Relaxed structures from a DFT study of gaseous TiBr3; name: titanium tribromide

They can include metastable forms and fragments. An ion may have rearranged or come apart. Learned potentials proposed many of the starting structures.

The cation of TiBr3 (3 Br and 1 Ti atoms, charge +1, singlet), relaxed in ωB97X-D3(BJ):
4
pbc="F F F"
Ti 0.394 0.023 0.27
Br 0.898 -1.265 -1.49
Br -0.089 2.125 -0.329
Br -1.204 -0.883 1.548

The anion of TiBr3 (3 Br and 1 Ti atoms, charge -1, triplet), relaxed in ωB97X-D3(BJ):
4
pbc="F F F"
Ti -0.039 -0.032 0.056
Br 1.236 -1.329 -1.653
Br 0.077 2.429 -0.343
Br -1.274 -1.068 1.94
